Relaxed structures from a DFT study of the Si vacancy at the Si core of the Frank partial of vacancy type in SiC (P63mc)

They can include metastable forms and reference structures, such as a clean host or a free molecule. Learned potentials proposed many of the starting structures, and made any amorphous part.

The defect in the dipole's cell (C360Si359), relaxed in r2SCAN:
719
Lattice="15.9459 -19.0004 0.0069 16.0182 19.0004 0.1043 0 0 12.3107" pbc="T T T"
Si 21.267 -10.874 0.046
C 15.935 -9.075 0.031
C 21.255 -8.981 0.056
Si 19.473 -8.429 0.05
Si 24.794 -8.014 0.07
C 14.192 -6.492 0.051
C 19.48 -6.542 0.075
C 24.794 -6.128 0.072
Si 15.977 -5.931 0.07
Si 21.232 -5.854 0.074
C 16.023 -4.06 0.107
C 21.249 -3.994 0.098
C 10.705 -3.711 0.068
Si 17.785 -3.437 0.113
Si 12.543 -3.337 0.105
C 8.989 2.871 0.119
C 10.689 5.615 0.117
Si 7.12 5.755 0.066
C 21.28 5.832 0.108
C 16.009 5.935 0.124
Si 12.457 6.386 0.12
Si 17.772 6.571 0.116
C 7.13 7.666 0.065
C 12.465 8.268 0.097
C 17.768 8.464 0.091
Si 10.658 8.699 0.087
Si 15.993 9.083 0.091
C 10.659 10.589 0.067
C 17.858 -1.564 0.153
C 12.684 -1.511 0.189
Si 10.975 -0.868 0.237
Si 16.12 -0.933 0.163
Si 21.316 -0.9 0.162
C 16.117 0.932 0.195
Si 14.383 1.554 0.209
Si 19.529 1.552 0.223
C 14.29 3.415 0.164
C 19.491 3.42 0.158
Si 10.732 3.754 0.155
Si 21.257 3.966 0.152
Si 16.03 4.06 0.154
C 11.039 0.922 0.295
C 21.258 0.916 0.303
Si 9.22 1.028 0.399
Si 6.358 0.231 1.222
C 4.497 -0.356 1.343
C 25.383 0.28 1.317
C 7.997 -3.321 1.406
C 2.633 -2.902 1.441
Si 4.461 -2.307 1.416
Si 0.802 0.327 1.422
C 16.793 -16.75 1.467
C 18.624 -14.196 1.519
C 13.24 -14.043 1.498
Si 15.035 -13.489 1.511
Si 20.41 -13.512 1.547
C 15.043 -11.572 1.542
C 9.73 -11.119 1.517
Si 13.284 -10.832 1.535
C 7.945 -8.399 1.5
Si 11.511 -8.156 1.538
C 6.165 -5.68 1.475
Si 7.97 -5.229 1.462
C 30.912 -0.301 1.533
Si 27.228 0.505 1.465
C 6.352 2.29 1.479
Si 2.672 2.881 1.467
C 20.404 -11.58 1.574
Si 18.609 -10.993 1.561
C 18.598 -9.093 1.581
C 13.264 -8.938 1.555
C 23.925 -8.728 1.601
Si 16.828 -8.457 1.577
Si 22.125 -8.279 1.596
C 16.84 -6.568 1.605
C 22.13 -6.396 1.612
C 11.516 -6.271 1.556
Si 18.605 -5.935 1.616
Si 13.335 -5.835 1.592
Si 23.873 -5.628 1.601
C 18.638 -4.063 1.645
C 13.392 -3.985 1.639
C 23.864 -3.733 1.599
Si 20.387 -3.403 1.646
Si 9.815 -3.012 1.61
C 29.117 -2.916 1.562
Si 25.5 -2.832 1.576
C 27.391 2.506 1.561
Si 29.201 3.022 1.573
Si 8.039 3.315 1.632
Si 23.891 3.742 1.584
C 8.031 5.228 1.618
C 23.938 5.604 1.589
Si 25.754 5.976 1.6
Si 9.777 6.109 1.647
Si 20.419 6.496 1.643
C 9.797 7.997 1.628
Si 7.982 8.389 1.605
C 15.121 8.431 1.634
C 20.42 8.381 1.621
Si 23.996 8.707 1.608
Si 13.328 8.955 1.631
Si 18.658 9.074 1.625
C 13.316 10.859 1.607
C 18.644 10.974 1.605
Si 11.51 11.325 1.601
Si 22.204 11.407 1.601
Si 16.861 11.635 1.603
C 11.493 13.253 1.588
C 16.845 13.558 1.581
Si 13.225 14.11 1.578
Si 18.643 14.173 1.574
Si 14.985 16.763 1.551
Si 15.174 -3.418 1.651
C 15.267 -1.553 1.7
C 20.465 -1.544 1.693
Si 13.541 -0.913 1.726
Si 18.708 -0.935 1.698
Si 16.95 1.565 1.734
C 11.677 3.327 1.706
C 22.101 3.324 1.693
C 16.892 3.442 1.697
Si 13.408 3.997 1.697
Si 18.64 4.056 1.691
C 13.37 5.85 1.663
C 18.64 5.931 1.658
Si 15.125 6.543 1.659
C 9.946 -1.178 1.804
C 13.562 0.93 1.758
C 18.685 0.929 1.753
Si 11.823 1.511 1.809
Si 22.181 1.468 1.87
C 8.762 -0.067 2.047
C 7.282 -0.559 2.612
Si 24.514 1.089 2.754
Si 7.181 -2.512 2.9
Si 3.573 0.307 2.915
C 14.056 -16.691 3.003
Si 15.883 -16.096 3.012
C 15.92 -14.172 3.045
Si 12.378 -13.315 3.042
Si 8.846 -7.859 3.039
C 8.831 -5.957 3.018
Si 5.315 -4.952 3.006
C 5.347 -3.006 2.966
C 1.728 -0.323 2.951
C 28.101 -0.264 3.041
C 3.593 2.24 2.998
Si 5.409 2.912 3.026
Si 17.717 -13.553 3.061
C 17.72 -11.634 3.093
C 12.381 -11.397 3.069
Si 15.943 -10.971 3.086
Si 21.267 -10.874 3.119
Si 10.635 -10.584 3.059
C 15.935 -9.075 3.109
C 21.255 -8.981 3.126
C 10.599 -8.689 3.07
Si 14.176 -8.371 3.1
Si 19.472 -8.43 3.126
Si 24.794 -8.014 3.133
C 14.192 -6.492 3.128
C 24.793 -6.128 3.128
Si 15.976 -5.931 3.147
Si 10.658 -5.576 3.095
Si 26.505 -5.224 3.119
C 10.705 -3.711 3.145
C 26.468 -3.231 3.106
Si 28.181 -2.288 3.096
Si 29.982 0.361 3.073
C 24.702 2.982 3.076
Si 26.539 3.282 3.103
C 5.388 4.878 3.079
C 26.598 5.216 3.134
Si 7.12 5.755 3.143
Si 23.08 6.304 3.135
C 7.129 7.666 3.141
C 23.08 8.185 3.144
C 10.658 10.589 3.14
C 21.306 10.838 3.142
C 15.975 10.987 3.145
Si 14.177 11.565 3.141
Si 19.541 11.582 3.14
C 14.15 13.506 3.119
C 19.531 13.504 3.118
Si 15.935 14.193 3.115
C 15.911 16.121 3.093
Si 17.735 16.753 3.082
C 19.478 -6.544 3.15
Si 21.229 -5.858 3.157
C 16.022 -4.06 3.185
C 21.243 -4.001 3.177
Si 17.784 -3.437 3.191
Si 12.543 -3.337 3.183
Si 22.965 -3.288 3.169
C 17.855 -1.564 3.233
Si 16.118 -0.933 3.242
C 8.989 2.871 3.197
C 14.29 3.415 3.241
C 19.488 3.424 3.234
Si 10.732 3.754 3.232
Si 21.255 3.969 3.222
Si 16.03 4.061 3.232
C 10.689 5.615 3.194
C 21.279 5.834 3.182
C 16.009 5.935 3.202
Si 12.457 6.386 3.197
Si 17.772 6.571 3.193
C 12.465 8.268 3.174
C 17.768 8.464 3.168
Si 10.658 8.699 3.164
Si 21.325 8.944 3.155
Si 15.992 9.083 3.168
C 12.684 -1.511 3.266
C 23.006 -1.463 3.331
Si 10.975 -0.868 3.314
Si 21.286 -0.898 3.253
C 16.117 0.933 3.273
Si 14.382 1.554 3.287
Si 19.53 1.558 3.3
C 11.039 0.922 3.373
C 21.264 0.924 3.381
Si 9.22 1.028 3.476
Si 6.358 0.231 4.3
C 4.497 -0.357 4.42
C 25.276 0.429 4.431
C 16.792 -16.751 4.545
Si 7.97 -5.229 4.539
C 7.997 -3.321 4.484
C 2.632 -2.902 4.519
Si 4.46 -2.307 4.494
Si 0.8 0.326 4.501
Si 2.671 2.88 4.545
C 18.623 -14.197 4.596
C 13.237 -14.045 4.576
Si 15.034 -13.491 4.588
Si 20.41 -13.513 4.624
C 15.043 -11.573 4.619
C 20.405 -11.581 4.65
C 9.731 -11.116 4.594
Si 18.609 -10.994 4.639
Si 13.284 -10.83 4.612
C 13.264 -8.937 4.631
C 7.945 -8.398 4.577
Si 11.511 -8.155 4.615
C 11.516 -6.271 4.634
C 6.165 -5.68 4.553
C 29.114 -2.923 4.638
Si 24.231 -1.095 4.646
C 30.909 -0.303 4.614
Si 27.201 0.522 4.553
C 6.352 2.29 4.556
C 27.375 2.504 4.639
Si 29.194 3.02 4.649
Si 23.888 3.752 4.634
Si 14.981 16.761 4.629
C 18.598 -9.094 4.659
C 23.927 -8.73 4.674
Si 16.828 -8.457 4.655
Si 22.117 -8.297 4.674
C 16.84 -6.568 4.683
C 22.117 -6.43 4.69
Si 18.604 -5.936 4.693
Si 13.335 -5.835 4.67
Si 23.863 -5.704 4.684
C 18.636 -4.065 4.724
C 13.391 -3.985 4.717
C 23.847 -3.892 4.684
Si 15.174 -3.418 4.73
Si 20.382 -3.403 4.726
Si 9.815 -3.012 4.688
Si 25.486 -2.962 4.684
Si 8.039 3.314 4.709
C 8.032 5.227 4.695
C 23.939 5.612 4.656
C 13.371 5.849 4.74
C 18.641 5.93 4.736
Si 25.756 5.982 4.674
Si 9.778 6.108 4.724
Si 15.125 6.542 4.736
Si 20.419 6.497 4.719
C 9.799 7.994 4.705
Si 7.984 8.387 4.681
C 15.121 8.431 4.711
C 20.42 8.382 4.698
Si 23.996 8.708 4.684
Si 13.328 8.954 4.708
Si 18.658 9.074 4.702
C 13.316 10.858 4.683
C 18.644 10.974 4.683
Si 11.508 11.322 4.672
Si 22.204 11.407 4.679
Si 16.861 11.635 4.68
C 11.488 13.253 4.651
C 16.844 13.557 4.658
Si 13.222 14.106 4.653
Si 18.642 14.173 4.652
C 15.266 -1.553 4.779
C 20.443 -1.544 4.786
Si 13.541 -0.913 4.804
Si 18.698 -0.934 4.783
C 13.562 0.93 4.836
C 18.686 0.93 4.83
Si 16.95 1.566 4.812
C 11.677 3.327 4.783
C 22.095 3.344 4.769
C 16.892 3.442 4.775
Si 13.408 3.996 4.775
Si 18.641 4.055 4.77
C 9.946 -1.179 4.882
Si 11.823 1.511 4.886
Si 22.166 1.5 4.961
C 8.761 -0.067 5.125
C 7.282 -0.559 5.689
Si 24.486 1.264 5.9
C 5.347 -3.006 6.043
Si 7.181 -2.513 5.977
C 1.728 -0.324 6.029
Si 3.573 0.306 5.993
C 14.049 -16.694 6.08
Si 15.88 -16.098 6.089
C 15.918 -14.173 6.123
Si 17.717 -13.555 6.139
Si 12.385 -13.305 6.12
C 12.385 -11.391 6.147
Si 10.637 -10.581 6.136
C 10.599 -8.687 6.147
Si 8.846 -7.859 6.117
C 8.831 -5.957 6.096
Si 5.314 -4.952 6.084
C 28.072 -0.274 6.116
Si 29.972 0.356 6.148
C 3.593 2.24 6.076
Si 5.408 2.912 6.104
C 17.72 -11.635 6.17
Si 15.943 -10.971 6.164
Si 21.266 -10.879 6.199
C 15.935 -9.075 6.186
C 21.253 -8.991 6.207
Si 14.176 -8.37 6.178
Si 19.472 -8.432 6.205
Si 24.8 -8.032 6.218
C 14.192 -6.492 6.206
C 19.478 -6.544 6.228
C 24.803 -6.163 6.216
Si 15.976 -5.931 6.225
Si 21.232 -5.862 6.232
Si 10.658 -5.577 6.173
Si 26.521 -5.252 6.212
C 10.705 -3.711 6.223
Si 22.986 -3.316 6.221
C 26.497 -3.327 6.205
Si 28.166 -2.323 6.176
C 23.14 -1.427 6.21
C 24.705 3.078 6.169
Si 26.55 3.312 6.185
C 5.387 4.877 6.156
C 26.606 5.235 6.211
Si 7.12 5.754 6.221
Si 23.081 6.307 6.211
C 7.13 7.664 6.218
C 23.081 8.187 6.22
C 17.77 8.463 6.246
Si 10.663 8.694 6.241
Si 21.325 8.945 6.232
Si 15.993 9.082 6.246
C 10.666 10.578 6.217
C 21.306 10.838 6.22
C 15.975 10.985 6.223
Si 14.176 11.561 6.218
Si 19.541 11.582 6.218
C 14.147 13.502 6.196
C 19.53 13.504 6.195
Si 15.932 14.191 6.193
C 15.909 16.119 6.17
Si 17.734 16.751 6.159
C 16.022 -4.061 6.263
C 21.247 -3.997 6.253
Si 17.783 -3.437 6.27
Si 12.543 -3.337 6.26
C 17.851 -1.565 6.316
C 12.684 -1.511 6.344
Si 16.116 -0.933 6.322
Si 21.342 -0.916 6.314
C 8.989 2.871 6.275
C 14.291 3.415 6.319
C 19.493 3.419 6.313
Si 10.732 3.753 6.31
Si 21.254 3.978 6.302
Si 16.03 4.06 6.31
C 10.689 5.614 6.271
C 21.279 5.839 6.261
C 16.01 5.934 6.279
Si 12.458 6.383 6.275
Si 17.773 6.571 6.272
C 12.469 8.263 6.252
Si 10.975 -0.868 6.392
C 16.117 0.932 6.351
Si 19.534 1.549 6.379
Si 14.383 1.554 6.365
C 11.039 0.922 6.451
C 21.27 0.911 6.461
Si 9.219 1.028 6.554
Si 6.358 0.23 7.377
C 4.498 -0.357 7.498
C 25.263 0.454 7.498
C 16.79 -16.752 7.622
C 6.165 -5.68 7.63
Si 7.97 -5.23 7.617
C 7.997 -3.321 7.561
C 2.632 -2.903 7.596
Si 4.46 -2.307 7.571
Si 0.798 0.325 7.577
Si 27.192 0.527 7.631
C 6.352 2.29 7.634
Si 2.67 2.88 7.623
C 18.622 -14.198 7.674
C 13.238 -14.043 7.654
Si 15.035 -13.49 7.667
Si 20.41 -13.514 7.702
C 15.044 -11.572 7.697
C 20.404 -11.583 7.729
C 9.733 -11.111 7.672
Si 18.609 -10.994 7.717
Si 13.286 -10.828 7.691
C 18.598 -9.094 7.737
C 13.265 -8.935 7.71
Si 16.828 -8.457 7.733
C 7.944 -8.399 7.656
Si 11.511 -8.155 7.693
C 11.516 -6.271 7.712
Si 13.335 -5.835 7.748
Si 25.495 -2.969 7.746
C 29.116 -2.929 7.718
Si 24.225 -1.1 7.698
C 30.904 -0.306 7.688
C 27.373 2.513 7.715
Si 29.194 3.022 7.728
Si 23.884 3.785 7.731
C 23.938 5.631 7.742
C 11.498 13.225 7.743
C 16.843 13.556 7.736
Si 13.221 14.097 7.734
Si 18.642 14.172 7.729
Si 14.98 16.757 7.706
C 23.927 -8.739 7.756
Si 22.118 -8.301 7.752
C 16.84 -6.568 7.76
C 22.117 -6.433 7.767
Si 18.605 -5.936 7.771
Si 23.865 -5.708 7.757
C 18.639 -4.064 7.8
C 13.391 -3.985 7.795
C 23.845 -3.891 7.755
Si 15.174 -3.418 7.807
Si 20.388 -3.404 7.801
Si 9.815 -3.012 7.766
C 20.476 -1.546 7.845
Si 8.039 3.314 7.787
C 22.097 3.347 7.847
Si 18.643 4.053 7.848
C 8.032 5.227 7.773
C 13.371 5.848 7.819
C 18.643 5.929 7.814
Si 25.758 5.99 7.755
Si 9.779 6.107 7.802
Si 15.126 6.541 7.814
Si 20.421 6.498 7.8
C 9.801 7.993 7.783
Si 7.984 8.382 7.761
C 15.124 8.428 7.789
C 20.421 8.382 7.777
Si 23.996 8.708 7.763
Si 13.332 8.949 7.786
Si 18.659 9.074 7.78
C 13.321 10.85 7.762
C 18.643 10.973 7.761
Si 11.513 11.309 7.756
Si 22.203 11.407 7.757
Si 16.861 11.634 7.758
C 15.264 -1.554 7.857
Si 13.54 -0.913 7.882
Si 18.718 -0.937 7.853
C 13.561 0.929 7.914
C 18.688 0.927 7.908
Si 16.952 1.563 7.889
C 11.677 3.327 7.861
C 16.894 3.441 7.853
Si 13.408 3.996 7.853
C 9.946 -1.179 7.96
Si 11.823 1.511 7.964
Si 22.166 1.502 8.04
C 8.761 -0.067 8.203
C 7.282 -0.559 8.767
Si 24.486 1.265 8.99
C 5.347 -3.006 9.121
Si 7.18 -2.513 9.055
C 1.729 -0.324 9.105
Si 3.573 0.306 9.069
C 14.05 -16.694 9.157
Si 15.881 -16.098 9.166
C 15.919 -14.173 9.201
Si 17.717 -13.554 9.217
Si 12.385 -13.305 9.198
C 17.72 -11.635 9.249
C 12.385 -11.391 9.225
Si 15.943 -10.971 9.242
Si 10.637 -10.58 9.215
C 10.599 -8.687 9.226
Si 8.846 -7.859 9.195
C 8.83 -5.957 9.174
Si 5.314 -4.952 9.161
C 28.075 -0.272 9.189
Si 29.974 0.356 9.223
C 3.593 2.239 9.153
Si 5.409 2.912 9.181
C 24.706 3.079 9.25
C 5.387 4.877 9.235
C 15.91 16.118 9.248
Si 17.734 16.751 9.236
Si 21.266 -10.879 9.277
C 15.935 -9.075 9.264
C 21.253 -8.99 9.286
Si 14.176 -8.37 9.257
Si 19.472 -8.432 9.282
Si 24.8 -8.032 9.296
C 14.192 -6.491 9.284
C 19.479 -6.544 9.306
C 24.803 -6.163 9.295
Si 15.977 -5.931 9.303
Si 21.233 -5.861 9.309
Si 10.658 -5.577 9.251
Si 26.521 -5.252 9.287
C 16.023 -4.06 9.34
C 21.249 -3.997 9.33
C 10.705 -3.711 9.301
Si 17.786 -3.437 9.346
Si 12.543 -3.337 9.338
Si 22.988 -3.314 9.29
C 26.498 -3.326 9.279
Si 28.167 -2.323 9.25
C 23.145 -1.422 9.254
Si 26.551 3.313 9.266
C 26.607 5.235 9.289
C 10.689 5.614 9.35
Si 7.12 5.755 9.3
C 21.281 5.837 9.342
Si 23.082 6.306 9.299
Si 17.773 6.57 9.349
C 7.13 7.664 9.298
C 23.081 8.186 9.303
C 12.47 8.263 9.33
C 17.77 8.463 9.324
Si 10.663 8.693 9.32
Si 21.326 8.944 9.312
Si 15.994 9.082 9.324
C 10.666 10.578 9.3
C 21.306 10.838 9.298
C 15.975 10.985 9.302
Si 14.177 11.561 9.297
Si 19.541 11.582 9.296
C 14.148 13.501 9.277
C 19.53 13.504 9.273
Si 15.933 14.191 9.271
C 17.857 -1.565 9.385
C 12.683 -1.511 9.422
Si 16.12 -0.934 9.396
Si 21.346 -0.917 9.388
C 16.117 0.932 9.428
Si 14.383 1.554 9.442
C 8.989 2.871 9.352
C 14.291 3.415 9.397
C 19.494 3.417 9.392
Si 10.732 3.753 9.388
Si 21.256 3.974 9.385
Si 16.031 4.06 9.388
C 16.01 5.934 9.357
Si 12.458 6.383 9.353
Si 10.975 -0.868 9.47
C 11.039 0.922 9.528
C 21.267 0.908 9.537
Si 19.534 1.547 9.457
Si 9.219 1.028 9.632
Si 6.358 0.231 10.455
C 7.997 -3.321 10.639
Si 4.46 -2.307 10.649
C 4.497 -0.357 10.575
C 25.279 0.442 10.559
C 16.793 -16.751 10.699
C 13.238 -14.044 10.731
Si 15.035 -13.49 10.745
C 7.945 -8.399 10.734
C 6.165 -5.68 10.708
Si 7.97 -5.229 10.695
C 2.632 -2.902 10.674
Si 0.802 0.326 10.652
Si 27.204 0.525 10.707
C 6.352 2.29 10.712
Si 2.671 2.881 10.7
C 18.623 -14.197 10.752
Si 20.41 -13.512 10.781
C 15.043 -11.572 10.775
C 20.405 -11.58 10.808
C 9.731 -11.115 10.75
Si 18.609 -10.993 10.795
Si 13.285 -10.83 10.769
C 18.599 -9.093 10.815
C 13.264 -8.936 10.788
C 23.927 -8.73 10.838
Si 16.828 -8.457 10.811
Si 22.118 -8.296 10.829
Si 11.512 -8.155 10.772
C 16.841 -6.568 10.838
C 22.117 -6.429 10.845
C 11.516 -6.271 10.79
Si 18.606 -5.936 10.849
Si 13.335 -5.835 10.825
Si 23.863 -5.701 10.829
C 23.848 -3.889 10.826
Si 9.815 -3.012 10.843
Si 25.488 -2.959 10.807
C 29.117 -2.924 10.796
Si 24.23 -1.092 10.759
C 30.913 -0.303 10.762
C 27.377 2.508 10.792
Si 29.196 3.021 10.806
Si 23.89 3.751 10.826
C 23.94 5.61 10.829
Si 25.757 5.982 10.835
Si 7.984 8.387 10.84
Si 23.996 8.708 10.843
C 13.316 10.857 10.841
C 18.644 10.973 10.839
Si 11.508 11.321 10.839
Si 22.204 11.407 10.835
Si 16.861 11.635 10.836
C 11.49 13.25 10.833
C 16.844 13.557 10.814
Si 13.223 14.105 10.814
Si 18.643 14.172 10.807
Si 14.983 16.76 10.783
C 18.639 -4.064 10.878
C 13.392 -3.985 10.873
Si 15.175 -3.418 10.884
Si 20.387 -3.402 10.877
C 15.267 -1.553 10.933
C 20.463 -1.545 10.914
Si 18.71 -0.935 10.928
Si 8.039 3.314 10.865
C 11.677 3.327 10.939
C 22.1 3.332 10.927
C 16.893 3.441 10.93
Si 13.408 3.996 10.931
Si 18.642 4.053 10.925
C 8.032 5.227 10.851
C 13.371 5.849 10.897
C 18.642 5.929 10.892
Si 9.778 6.108 10.88
Si 15.125 6.542 10.892
Si 20.42 6.496 10.879
C 9.799 7.995 10.862
C 15.122 8.43 10.867
C 20.42 8.381 10.855
Si 13.328 8.953 10.864
Si 18.659 9.073 10.858
C 9.946 -1.178 11.038
Si 13.542 -0.914 10.959
C 13.562 0.929 10.991
C 18.685 0.928 10.986
Si 11.823 1.511 11.042
Si 16.951 1.564 10.966
Si 22.177 1.482 11.116
C 8.761 -0.067 11.281
C 7.282 -0.559 11.845
Si 7.181 -2.512 12.133
Si 3.573 0.307 12.147
Si 24.521 1.143 12.117
C 14.057 -16.691 12.233
Si 15.884 -16.096 12.244
Si 5.315 -4.952 12.239
C 5.347 -3.006 12.199
C 23.038 -1.445 12.165
C 1.728 -0.323 12.183
C 3.593 2.24 12.231
C 15.92 -14.171 12.278
Si 17.717 -13.553 12.294
Si 12.381 -13.312 12.275
C 17.72 -11.634 12.326
C 12.382 -11.396 12.302
Si 15.943 -10.97 12.32
Si 10.636 -10.584 12.293
C 10.599 -8.689 12.304
Si 14.176 -8.371 12.334
Si 8.846 -7.859 12.273
C 8.831 -5.957 12.251
Si 10.658 -5.576 12.328
Si 22.975 -3.277 12.344
Si 28.184 -2.29 12.326
C 28.113 -0.266 12.258
Si 29.987 0.36 12.297
Si 5.409 2.912 12.259
C 24.708 3.007 12.347
C 5.388 4.878 12.312
Si 15.935 14.193 12.349
C 15.911 16.121 12.326
Si 17.735 16.753 12.314
Si 26.508 -5.227 12.377
C 26.475 -3.242 12.369
Si 26.55 3.289 12.35
C 26.601 5.22 12.367
Si 23.081 6.301 12.376
C 23.08 8.183 12.379
Si 21.326 8.944 12.389
C 21.306 10.838 12.376
C 15.975 10.987 12.379
Si 14.177 11.564 12.375
Si 19.542 11.582 12.373
C 14.15 13.506 12.355
C 19.531 13.504 12.351
